Relaxed structures: Fd-3m NdMg2(111) on I41/amd TaBO4(100)

2 cells of NdMg2(111) on 2 of TaBO4(100), with [10-1] along [010]; the film is strained by +3.5% and +1.4% in the plane and −2.9% along its normal. The learned potential PET-MAD placed the film on the substrate, for up to three pairs of terminations. DFT then relaxed up to 6 Å on each side of the interface, with the rest of the substrate held and the rest of the film rigid, and the same atoms of each slab alone.

The interface (24 B, 24 Mg, 12 Nd, 96 O and 24 Ta atoms), relaxed in r2SCAN+rVV10:
180
Lattice="0 6.2031 0 -10.9728 0 0 0 0 44.8" pbc="T T F"
O -5.777 0 6.513
O -0.29 0 6.513
O -6.567 3.1 6.512
O -1.08 3.1 6.512
O -7.854 1.083 7.463
O -2.368 1.083 7.463
O -9.975 2.015 7.461
O -4.489 2.015 7.461
B -5.508 3.099 7.469
B -0.021 3.099 7.469
O -9.976 4.185 7.459
O -4.489 4.185 7.459
O -7.853 5.117 7.462
O -2.366 5.117 7.462
B -6.835 6.201 7.471
B -1.348 6.201 7.471
Ta -8.14 3.101 7.644
Ta -2.653 3.101 7.644
Ta -9.689 6.201 7.645
Ta -4.203 6.201 7.645
O -6.396 3.1 8.745
O -0.909 3.1 8.745
O -5.947 6.202 8.744
O -0.46 6.202 8.744
O -8.626 3.103 9.597
O -3.14 3.103 9.597
O -9.203 6.202 9.597
O -3.717 6.202 9.597
Ta -5.496 0 10.713
Ta -0.01 0 10.713
O -7.279 1.11 10.721
O -1.793 1.11 10.721
O -10.55 1.991 10.723
O -5.064 1.991 10.723
B -9.596 3.101 10.717
Ta -6.847 3.101 10.712
B -4.11 3.101 10.717
Ta -1.361 3.101 10.712
O -10.551 4.211 10.722
O -5.064 4.211 10.722
O -7.28 5.092 10.721
O -1.793 5.092 10.721
B -8.233 6.202 10.717
B -2.747 6.202 10.717
O -9.191 0 11.824
O -3.704 0 11.824
O -8.64 3.102 11.824
O -3.154 3.102 11.824
O -5.897 0 12.705
O -0.411 0 12.705
O -6.447 3.102 12.705
O -0.961 3.102 12.705
Ta -9.601 0 13.815
B -6.858 0 13.815
Ta -4.115 0 13.815
B -1.372 0 13.815
O -7.819 1.111 13.815
O -2.333 1.111 13.815
O -10.012 1.991 13.815
O -4.526 1.991 13.815
Ta -8.23 3.102 13.815
B -5.486 3.102 13.815
Ta -2.743 3.102 13.815
B 0 3.102 13.815
O -10.012 4.212 13.815
O -4.526 4.212 13.815
O -7.819 5.093 13.815
O -2.333 5.093 13.815
O -5.897 0 14.926
O -0.411 0 14.926
O -6.447 3.102 14.926
O -0.961 3.102 14.926
O -9.191 0 15.806
O -3.704 0 15.806
O -8.64 3.102 15.806
O -3.154 3.102 15.806
B -8.23 0 16.917
Ta -5.486 0 16.917
B -2.743 0 16.917
Ta 0 0 16.917
O -7.269 1.111 16.917
O -1.782 1.111 16.917
O -10.562 1.991 16.917
O -5.076 1.991 16.917
B -9.601 3.102 16.917
Ta -6.858 3.102 16.917
B -4.115 3.102 16.917
Ta -1.372 3.102 16.917
O -10.562 4.212 16.917
O -5.076 4.212 16.917
O -7.269 5.093 16.917
O -1.782 5.093 16.917
O -9.191 0 18.027
O -3.704 0 18.027
O -8.64 3.102 18.027
O -3.154 3.102 18.027
O -5.897 0 18.908
O -0.411 0 18.908
O -6.447 3.102 18.908
O -0.961 3.102 18.908
B -6.86 0.007 20.019
Ta -4.119 0.003 20.017
O -7.827 1.109 20.007
O -2.327 1.112 20.026
O -10.017 1.991 20.024
O -4.516 1.992 20.004
B -10.97 3.109 20.015
Ta -8.227 3.099 20.02
B -5.483 3.094 20.015
Ta -2.74 3.105 20.02
O -10.003 4.211 20.005
O -4.53 4.213 20.025
O -7.813 5.092 20.026
O -2.34 5.094 20.008
Ta -9.605 6.2 20.017
B -1.374 6.197 20.019
O -5.913 0.033 21.132
O -6.428 3.07 21.13
O -0.941 3.134 21.129
O -0.426 6.171 21.132
O -3.68 0.007 22.018
O -8.67 3.098 22.026
O -3.184 3.105 22.025
O -9.166 6.197 22.018
Ta -5.446 0.004 23.13
B -2.751 0.029 23.13
O -1.767 1.102 23.14
Ta -6.896 3.147 23.117
Ta -1.41 3.057 23.116
O -7.253 5.102 23.139
Ta -10.932 6.199 23.13
B -8.238 6.175 23.13
O -7.292 1.119 23.23
O -10.556 1.978 23.189
O -5.077 1.995 23.218
B -9.6 3.094 23.155
B -4.114 3.11 23.155
O -10.563 4.209 23.216
O -5.069 4.226 23.188
O -1.806 5.085 23.229
O -3.653 0.054 24.28
O -8.688 3.139 24.29
O -3.201 3.066 24.29
O -9.139 6.149 24.28
Nd -7.828 1.437 25.698
Nd -2.341 4.768 25.698
Nd -4.34 1.62 25.973
Mg -0.59 1.568 26.026
Nd -9.824 4.587 25.978
Mg -6.08 4.637 26.028
Mg -9.814 1.544 28.449
Mg -4.329 4.661 28.449
Mg -7.067 3.12 28.539
Mg -1.58 3.085 28.54
Mg -1.579 0.06 28.58
Mg -7.067 6.146 28.582
Nd -4.357 1.556 30.217
Nd -9.844 4.649 30.218
Mg -8.04 1.555 30.929
Mg -2.553 4.656 30.929
Nd -0.705 1.549 31.614
Nd -6.192 4.651 31.614
Mg -8.951 0 33.355
Mg -6.211 1.546 33.353
Mg -8.948 3.101 33.361
Mg -3.465 3.102 33.355
Mg -0.724 4.647 33.353
Mg -3.462 6.202 33.361
Nd -0.739 1.552 35.27
Nd -6.226 4.654 35.27
Mg -4.378 1.548 35.812
Mg -9.864 4.65 35.812
Nd -8.034 1.542 36.483
Nd -2.547 4.644 36.483
Mg -2.555 1.547 38.242
Mg -10.768 3.098 38.234
Mg -5.292 3.088 38.236
Mg -8.041 4.649 38.242
Mg -10.778 6.19 38.236
Mg -5.282 6.2 38.234

The strained slab of Fd-3m NdMg2(111) alone (24 Mg and 12 Nd atoms), relaxed in r2SCAN+rVV10:
36
Lattice="0 6.2031 0 -10.9728 0 0 0 0 25.92" pbc="T T F"
Nd -7.974 1.556 6.686
Nd -2.487 4.657 6.686
Mg -0.67 1.553 6.941
Mg -6.157 4.655 6.941
Nd -4.345 1.551 7.728
Nd -9.831 4.653 7.728
Mg -1.586 0.017 9.52
Mg -9.838 1.553 9.52
Mg -7.073 3.119 9.52
Mg -1.586 3.09 9.52
Mg -4.351 4.655 9.52
Mg -7.073 6.191 9.52
Nd -4.355 1.553 11.341
Nd -9.841 4.654 11.341
Mg -7.991 1.555 11.991
Mg -2.505 4.657 11.991
Nd -0.657 1.55 12.675
Nd -6.143 4.652 12.675
Mg -8.903 0.001 14.417
Mg -3.414 0 14.423
Mg -6.162 1.546 14.415
Mg -8.9 3.102 14.423
Mg -3.416 3.102 14.417
Mg -0.676 4.648 14.415
Nd -0.691 1.553 16.332
Nd -6.177 4.655 16.332
Mg -4.33 1.549 16.874
Mg -9.816 4.65 16.874
Nd -7.985 1.543 17.545
Nd -2.499 4.644 17.545
Mg -2.506 1.548 19.304
Mg -10.72 3.099 19.296
Mg -5.243 3.089 19.298
Mg -7.993 4.65 19.304
Mg -10.73 6.19 19.298
Mg -5.234 6.2 19.296

The interface (24 B, 24 Mg, 12 Nd, 96 O and 24 Ta atoms), relaxed in r2SCAN+rVV10:
180
Lattice="0 6.2031 0 -10.9728 0 0 0 0 44.8" pbc="T T F"
O -5.777 0 6.58
O -0.29 0 6.58
O -6.567 3.1 6.58
O -1.08 3.1 6.58
O -7.854 1.083 7.531
O -2.368 1.083 7.531
O -9.975 2.015 7.528
O -4.489 2.015 7.528
B -5.508 3.099 7.537
B -0.021 3.099 7.537
O -9.976 4.185 7.527
O -4.489 4.185 7.527
O -7.853 5.117 7.53
O -2.366 5.117 7.53
B -6.835 6.201 7.538
B -1.348 6.201 7.538
Ta -8.14 3.101 7.712
Ta -2.653 3.101 7.712
Ta -9.689 6.201 7.713
Ta -4.203 6.201 7.713
O -6.396 3.1 8.813
O -0.909 3.1 8.813
O -5.947 6.202 8.812
O -0.46 6.202 8.812
O -8.626 3.103 9.664
O -3.14 3.103 9.664
O -9.203 6.202 9.665
O -3.717 6.202 9.665
Ta -5.496 0 10.78
Ta -0.01 0 10.78
O -7.279 1.11 10.789
O -1.793 1.11 10.789
O -10.55 1.991 10.791
O -5.064 1.991 10.791
B -9.596 3.101 10.785
Ta -6.847 3.101 10.78
B -4.11 3.101 10.785
Ta -1.361 3.101 10.78
O -10.551 4.211 10.79
O -5.064 4.211 10.79
O -7.28 5.092 10.789
O -1.793 5.092 10.789
B -8.233 6.202 10.785
B -2.747 6.202 10.785
O -9.191 0 11.892
O -3.704 0 11.892
O -8.64 3.102 11.892
O -3.154 3.102 11.892
O -5.897 0 12.773
O -0.411 0 12.773
O -6.447 3.102 12.773
O -0.961 3.102 12.773
Ta -9.601 0 13.883
B -6.858 0 13.883
Ta -4.115 0 13.883
B -1.372 0 13.883
O -7.819 1.111 13.883
O -2.333 1.111 13.883
O -10.012 1.991 13.883
O -4.526 1.991 13.883
Ta -8.23 3.102 13.883
B -5.486 3.102 13.883
Ta -2.743 3.102 13.883
B 0 3.102 13.883
O -10.012 4.212 13.883
O -4.526 4.212 13.883
O -7.819 5.093 13.883
O -2.333 5.093 13.883
O -5.897 0 14.994
O -0.411 0 14.994
O -6.447 3.102 14.994
O -0.961 3.102 14.994
O -9.191 0 15.874
O -3.704 0 15.874
O -8.64 3.102 15.874
O -3.154 3.102 15.874
B -8.23 0 16.985
Ta -5.486 0 16.985
B -2.743 0 16.985
Ta 0 0 16.985
O -7.269 1.111 16.985
O -1.782 1.111 16.985
O -10.562 1.991 16.985
O -5.076 1.991 16.985
B -9.601 3.102 16.985
Ta -6.858 3.102 16.985
B -4.115 3.102 16.985
Ta -1.372 3.102 16.985
O -10.562 4.212 16.985
O -5.076 4.212 16.985
O -7.269 5.093 16.985
O -1.782 5.093 16.985
O -9.191 0 18.095
O -3.704 0 18.095
O -8.64 3.102 18.095
O -3.154 3.102 18.095
O -5.897 0 18.976
O -0.411 0 18.976
O -6.447 3.102 18.976
O -0.961 3.102 18.976
Ta -9.608 0 20.11
B -6.864 0 20.079
Ta -4.108 0 20.087
B -1.358 0 20.106
O -7.822 1.109 20.093
O -2.327 1.111 20.094
O -10.003 1.992 20.072
O -4.519 1.989 20.071
B -10.953 3.102 20.059
Ta -8.223 3.102 20.083
B -5.475 3.102 20.071
Ta -2.741 3.102 20.081
O -10.002 4.212 20.071
O -4.519 4.215 20.071
O -7.822 5.095 20.092
O -2.327 5.093 20.094
O -5.919 0 21.192
O -0.413 0 21.224
O -6.415 3.102 21.183
O -0.917 3.103 21.174
O -3.644 0 22.11
O -8.654 3.103 22.093
O -3.188 3.102 22.078
O -9.158 6.202 22.145
Ta -1.406 3.102 23.1
Ta -5.423 0 23.158
B -2.74 0.001 23.237
O -5.059 1.983 23.247
B -9.586 3.102 23.204
Ta -6.863 3.102 23.157
B -4.114 3.102 23.247
O -5.059 4.221 23.247
Ta -10.904 0.001 23.292
B -8.232 0.002 23.254
O -7.273 1.127 23.309
O -1.781 1.117 23.319
O -10.546 1.988 23.268
O -10.546 4.216 23.273
O -7.273 5.078 23.311
O -1.781 5.088 23.319
O -3.622 0.001 24.434
O -8.708 3.102 24.388
O -3.173 3.103 24.361
O -9.08 0.003 24.462
Mg -7.883 1.52 25.522
Mg -2.439 1.552 25.5
Mg -7.879 4.691 25.519
Mg -2.443 4.66 25.499
Mg -10.71 3.117 25.642
Mg -5.154 0.008 26.015
Nd -10.628 0.011 27.267
Nd -5.307 3.109 27.462
Mg -8.857 3.114 28.023
Mg -3.209 0.011 28.085
Nd -1.494 3.114 28.581
Nd -7.043 0.01 28.673
Mg -1.539 0.007 30.501
Mg -9.766 1.563 30.504
Mg -4.277 1.562 30.509
Mg -7.026 3.108 30.501
Mg -9.763 4.664 30.509
Mg -4.28 4.665 30.504
Nd -7.037 0.009 32.247
Nd -1.551 3.11 32.247
Mg -10.684 0.016 32.928
Mg -5.197 3.118 32.928
Nd -3.349 0.011 33.613
Nd -8.835 3.112 33.613
Mg -8.828 0.011 35.4
Mg -6.092 1.555 35.403
Mg -0.61 1.568 35.411
Mg -3.341 3.113 35.4
Mg -6.097 4.67 35.411
Mg -0.605 4.657 35.403
Nd -3.366 0.009 37.191
Nd -8.853 3.111 37.191
Mg -6.999 0.013 37.997
Mg -1.513 3.115 37.997
Nd -10.621 0.007 38.293
Nd -5.135 3.109 38.293

The strained slab of Fd-3m NdMg2(111) alone (24 Mg and 12 Nd atoms), relaxed in r2SCAN+rVV10:
36
Lattice="0 6.2031 0 -10.9728 0 0 0 0 25.92" pbc="T T F"
Mg -5.067 0.018 6.645
Mg -7.823 1.574 6.646
Mg -2.336 1.566 6.646
Mg -10.554 3.121 6.646
Mg -7.822 4.667 6.646
Mg -2.336 4.675 6.646
Nd -10.555 0.019 8.486
Nd -5.068 3.12 8.486
Mg -3.243 0.021 9.052
Mg -8.729 3.122 9.052
Nd -6.907 0.02 9.514
Nd -1.421 3.122 9.514
Mg -1.431 0.017 11.502
Mg -9.657 1.573 11.505
Mg -4.168 1.572 11.51
Mg -6.917 3.118 11.502
Mg -9.655 4.673 11.51
Mg -4.171 4.674 11.505
Nd -6.928 0.018 13.248
Nd -1.442 3.12 13.248
Mg -10.575 0.026 13.929
Mg -5.088 3.127 13.929
Nd -3.24 0.02 14.614
Nd -8.727 3.122 14.614
Mg -8.719 0.021 16.401
Mg -5.983 1.565 16.404
Mg -0.501 1.578 16.412
Mg -3.232 3.122 16.401
Mg -5.988 4.679 16.412
Mg -0.497 4.666 16.404
Nd -3.257 0.019 18.192
Nd -8.744 3.121 18.192
Mg -6.891 0.023 18.998
Mg -1.404 3.125 18.998
Nd -10.512 0.017 19.294
Nd -5.026 3.118 19.294
